Relaxed surfaces of Ni5F8O (P-1)

Miller indices refer to the conventional cell with roughly a = 5.6 Å, b = 7.3 Å, c = 8.9 Å, alpha = 96.8°, beta = 111.5°, gamma = 108.0°. A slab's termination, or an adsorbate's site, needn't be the most stable one. Unless it was free, the lattice is the bulk crystal's, which may come from another functional.

A (10-2) slab with CO added as an adsorbate (1 C, 32 F, 20 Ni and 5 O atoms), relaxed in r2SCAN with the first 31 atoms held:
58
Lattice="7.2688 0 0 2.7407 10.5236 0 0 0 22.1598" pbc="T T F"
F 6.433 3.131 5.796
F 7.663 5.851 6.3
F 5.517 10.272 6.399
Ni 2.202 1.505 6.797
Ni 5.582 1.758 6.784
F 8.849 8.587 6.826
O 3.836 2.515 6.943
F 7.345 0.803 7.141
Ni 6.84 4.395 7.222
F 5.002 5.248 7.218
F 1.373 3.379 7.434
Ni 3.236 4.294 7.363
F 2.71 6.175 7.738
Ni 8.102 7.057 7.759
F 6.244 7.884 7.82
Ni 4.489 7.032 7.921
F 4.889 0.244 8.146
F 3.903 8.856 8.325
Ni 9.368 9.695 8.288
Ni 5.714 9.793 8.313
F 6.111 2.8 8.478
O 2.343 1.091 8.709
F 7.342 5.479 8.844
Ni 0.636 1.923 8.883
Ni 4.033 2.002 8.928
F 3.504 3.91 9.284
F 8.569 8.224 9.388
F 7.051 0.418 9.835
F 4.695 6.627 9.825
F 5.917 9.344 10.271
F 0.973 3.134 10.376
Ni 7.674 5.038 10.749
F 4.411 1.566 10.813
Ni 3.852 5.118 10.78
O 2.121 5.935 10.938
F 5.65 4.266 11.224
Ni 8.772 7.759 11.337
F 3.315 8.703 11.345
Ni 5.12 7.866 11.365
F 6.863 6.816 11.486
Ni 7.26 0.008 11.735
F 8.247 9.673 11.842
F 1.775 0.859 11.927
Ni 6.395 10.512 11.897
F 3.106 3.655 12.224
Ni 1.245 2.748 12.291
F 6.754 1.791 12.441
Ni 4.927 2.67 12.426
F 4.367 6.239 12.496
O 7.906 4.52 12.722
Ni 2.282 5.516 12.842
F 5.66 8.964 12.841
Ni 6.203 5.386 13.039
F 4.108 1.199 13.348
F 8.955 7.27 13.269
F 5.312 3.911 13.874
C 6.546 6.542 14.525
O 6.735 7.157 15.446

A (10-2) slab with CO added as an adsorbate (1 C, 32 F, 20 Ni and 5 O atoms), relaxed in r2SCAN with the first 31 atoms held:
58
Lattice="7.2688 0 0 2.7407 10.5236 0 0 0 22.1598" pbc="T T F"
F 6.433 3.131 5.796
F 7.663 5.851 6.3
F 5.517 10.272 6.399
Ni 2.202 1.505 6.797
Ni 5.582 1.758 6.784
F 8.849 8.587 6.826
O 3.836 2.515 6.943
F 7.345 0.803 7.141
Ni 6.84 4.395 7.222
F 5.002 5.248 7.218
F 1.373 3.379 7.434
Ni 3.236 4.294 7.363
F 2.71 6.175 7.738
Ni 8.102 7.057 7.759
F 6.244 7.884 7.82
Ni 4.489 7.032 7.921
F 4.889 0.244 8.146
F 3.903 8.856 8.325
Ni 9.368 9.695 8.288
Ni 5.714 9.793 8.313
F 6.111 2.8 8.478
O 2.343 1.091 8.709
F 7.342 5.479 8.844
Ni 0.636 1.923 8.883
Ni 4.033 2.002 8.928
F 3.504 3.91 9.284
F 8.569 8.224 9.388
F 7.051 0.418 9.835
F 4.695 6.627 9.825
F 5.917 9.344 10.271
F 0.973 3.134 10.376
Ni 7.725 5.046 10.739
F 4.412 1.554 10.808
Ni 3.826 5.125 10.791
O 2.136 5.949 11.061
F 5.623 4.241 11.175
F 3.305 8.716 11.348
Ni 8.758 7.781 11.358
Ni 5.115 7.879 11.367
F 6.853 6.806 11.492
Ni 7.249 0.018 11.739
F 8.233 9.697 11.834
F 1.762 0.872 11.923
Ni 6.379 10.516 11.898
F 3.104 3.63 12.173
Ni 1.24 2.753 12.29
Ni 4.901 2.652 12.422
F 6.741 1.802 12.451
F 4.43 6.274 12.509
O 7.888 4.527 12.702
F 5.631 8.989 12.835
Ni 6.155 5.297 12.851
Ni 2.281 5.539 12.988
F 8.888 7.329 13.263
F 4.078 1.203 13.359
F 5.285 3.935 13.855
C 2.682 5.144 14.804
O 2.853 4.947 15.899

A (10-2) slab with CO added as an adsorbate (1 C, 32 F, 20 Ni and 5 O atoms), relaxed in r2SCAN with the first 31 atoms held:
58
Lattice="7.2688 0 0 2.7407 10.5236 0 0 0 22.1598" pbc="T T F"
F 6.433 3.131 5.796
F 7.663 5.851 6.3
F 5.517 10.272 6.399
Ni 2.202 1.505 6.797
Ni 5.582 1.758 6.784
F 8.849 8.587 6.826
O 3.836 2.515 6.943
F 7.345 0.803 7.141
Ni 6.84 4.395 7.222
F 5.002 5.248 7.218
F 1.373 3.379 7.434
Ni 3.236 4.294 7.363
F 2.71 6.175 7.738
Ni 8.102 7.057 7.759
F 6.244 7.884 7.82
Ni 4.489 7.032 7.921
F 4.889 0.244 8.146
F 3.903 8.856 8.325
Ni 9.368 9.695 8.288
Ni 5.714 9.793 8.313
F 6.111 2.8 8.478
O 2.343 1.091 8.709
F 7.342 5.479 8.844
Ni 0.636 1.923 8.883
Ni 4.033 2.002 8.928
F 3.504 3.91 9.284
F 8.569 8.224 9.388
F 7.051 0.418 9.835
F 4.695 6.627 9.825
F 5.917 9.344 10.271
F 0.973 3.134 10.376
Ni 7.708 5.044 10.73
F 4.402 1.582 10.813
Ni 3.838 5.124 10.772
O 2.129 5.951 10.948
F 5.635 4.261 11.181
F 3.312 8.687 11.228
Ni 8.77 7.776 11.318
Ni 5.112 7.876 11.358
F 6.853 6.813 11.534
F 8.202 9.67 11.772
Ni 2.744 10.496 11.837
Ni 3.636 0.004 11.872
F 1.798 0.921 11.861
F 3.106 3.679 12.238
Ni 1.243 2.772 12.284
F 6.741 1.849 12.391
Ni 4.908 2.659 12.429
F 4.395 6.248 12.526
O 7.911 4.549 12.726
F 5.57 9.019 12.828
Ni 6.161 5.293 12.876
Ni 2.279 5.555 12.86
F 9.015 7.337 13.252
F 4.115 1.179 13.353
C 2.964 9.967 13.742
F 5.317 3.916 13.867
O 3.091 9.71 14.826

A (10-2) slab (32 F, 20 Ni and 4 O atoms), relaxed in r2SCAN with the first 31 atoms held:
56
Lattice="7.2688 0 0 2.7407 10.5236 0 0 0 22.1598" pbc="T T F"
F 6.433 3.131 5.796
F 7.663 5.851 6.3
F 5.517 10.272 6.399
Ni 2.202 1.505 6.797
Ni 5.582 1.758 6.784
F 8.849 8.587 6.826
O 3.836 2.515 6.943
F 7.345 0.803 7.141
Ni 6.84 4.395 7.222
F 5.002 5.248 7.218
F 1.373 3.379 7.434
Ni 3.236 4.294 7.363
F 2.71 6.175 7.738
Ni 8.102 7.057 7.759
F 6.244 7.884 7.82
Ni 4.489 7.032 7.921
F 4.889 0.244 8.146
F 3.903 8.856 8.325
Ni 9.368 9.695 8.288
Ni 5.714 9.793 8.313
F 6.111 2.8 8.478
O 2.343 1.091 8.709
F 7.342 5.479 8.844
Ni 0.636 1.923 8.883
Ni 4.033 2.002 8.928
F 3.504 3.91 9.284
F 8.569 8.224 9.388
F 7.051 0.418 9.835
F 4.695 6.627 9.825
F 5.917 9.344 10.271
F 0.973 3.134 10.376
Ni 7.711 5.043 10.736
F 4.402 1.57 10.815
Ni 3.843 5.122 10.78
O 2.133 5.95 10.954
F 5.64 4.25 11.192
Ni 8.773 7.771 11.349
F 3.315 8.71 11.336
Ni 5.119 7.871 11.374
F 6.857 6.8 11.519
Ni 7.257 0.011 11.739
F 8.242 9.683 11.837
F 1.767 0.869 11.923
Ni 6.385 10.512 11.899
F 3.103 3.661 12.232
Ni 1.238 2.75 12.299
F 6.742 1.795 12.44
Ni 4.905 2.648 12.44
F 4.402 6.237 12.521
O 7.912 4.529 12.721
F 5.638 8.983 12.834
Ni 6.166 5.285 12.883
Ni 2.279 5.536 12.866
F 8.971 7.291 13.262
F 4.086 1.191 13.359
F 5.313 3.909 13.868

A (10-2) slab (32 F, 20 Ni and 4 O atoms), relaxed in HSE06+D4 with the first 31 atoms held:
56
Lattice="7.2688 0 0 2.7407 10.5236 0 0 0 22.1598" pbc="T T F"
F 6.433 3.131 5.796
F 7.663 5.851 6.3
F 5.517 10.272 6.399
Ni 2.202 1.505 6.797
Ni 5.582 1.758 6.784
F 8.849 8.587 6.826
O 3.836 2.515 6.943
F 7.345 0.803 7.141
Ni 6.84 4.395 7.222
F 5.002 5.248 7.218
F 1.373 3.379 7.434
Ni 3.236 4.294 7.363
F 2.71 6.175 7.738
Ni 8.102 7.057 7.759
F 6.244 7.884 7.82
Ni 4.489 7.032 7.921
F 4.889 0.244 8.146
F 3.903 8.856 8.325
Ni 9.368 9.695 8.288
Ni 5.714 9.793 8.313
F 6.111 2.8 8.478
O 2.343 1.091 8.709
F 7.342 5.479 8.844
Ni 0.636 1.923 8.883
Ni 4.033 2.002 8.928
F 3.504 3.91 9.284
F 8.569 8.224 9.388
F 7.051 0.418 9.835
F 4.695 6.627 9.825
F 5.917 9.344 10.271
F 0.973 3.134 10.376
Ni 7.724 5.043 10.72
F 4.399 1.573 10.822
Ni 3.835 5.123 10.776
O 2.135 5.96 10.972
F 5.613 4.242 11.208
F 3.316 8.719 11.338
Ni 8.775 7.781 11.356
Ni 5.116 7.873 11.374
F 6.847 6.798 11.528
Ni 7.256 0.016 11.741
F 8.245 9.685 11.84
F 1.761 0.878 11.936
Ni 6.382 10.51 11.907
F 3.099 3.672 12.25
Ni 1.236 2.754 12.309
F 6.744 1.792 12.458
Ni 4.901 2.648 12.463
F 4.406 6.238 12.535
O 7.905 4.53 12.734
F 5.631 8.982 12.838
Ni 6.161 5.288 12.911
Ni 2.26 5.554 12.886
F 8.974 7.314 13.284
F 4.081 1.185 13.371
F 5.306 3.913 13.894

A (10-2) slab with CO added as an adsorbate (1 C, 32 F, 20 Ni and 5 O atoms), relaxed in HSE06+D4 with the first 31 atoms held:
58
Lattice="7.2688 0 0 2.7407 10.5236 0 0 0 22.1598" pbc="T T F"
F 6.433 3.131 5.796
F 7.663 5.851 6.3
F 5.517 10.272 6.399
Ni 2.202 1.505 6.797
Ni 5.582 1.758 6.784
F 8.849 8.587 6.826
O 3.836 2.515 6.943
F 7.345 0.803 7.141
Ni 6.84 4.395 7.222
F 5.002 5.248 7.218
F 1.373 3.379 7.434
Ni 3.236 4.294 7.363
F 2.71 6.175 7.738
Ni 8.102 7.057 7.759
F 6.244 7.884 7.82
Ni 4.489 7.032 7.921
F 4.889 0.244 8.146
F 3.903 8.856 8.325
Ni 9.368 9.695 8.288
Ni 5.714 9.793 8.313
F 6.111 2.8 8.478
O 2.343 1.091 8.709
F 7.342 5.479 8.844
Ni 0.636 1.923 8.883
Ni 4.033 2.002 8.928
F 3.504 3.91 9.284
F 8.569 8.224 9.388
F 7.051 0.418 9.835
F 4.695 6.627 9.825
F 5.917 9.344 10.271
F 0.973 3.134 10.376
Ni 7.69 5.038 10.74
F 4.406 1.571 10.822
Ni 3.847 5.118 10.776
O 2.127 5.943 10.96
F 5.629 4.254 11.233
Ni 8.778 7.766 11.345
Ni 5.12 7.868 11.364
F 3.319 8.712 11.35
F 6.858 6.815 11.496
Ni 7.26 0.013 11.737
F 8.252 9.673 11.845
F 1.77 0.867 11.942
Ni 6.394 10.51 11.905
F 3.104 3.661 12.249
Ni 1.24 2.753 12.302
F 6.754 1.786 12.459
Ni 4.921 2.666 12.456
F 4.378 6.242 12.511
O 7.906 4.522 12.737
F 5.657 8.962 12.846
Ni 2.27 5.531 12.863
Ni 6.193 5.377 13.037
F 8.962 7.289 13.295
F 4.106 1.186 13.364
F 5.304 3.916 13.902
C 6.54 6.635 14.56
O 6.714 7.283 15.45
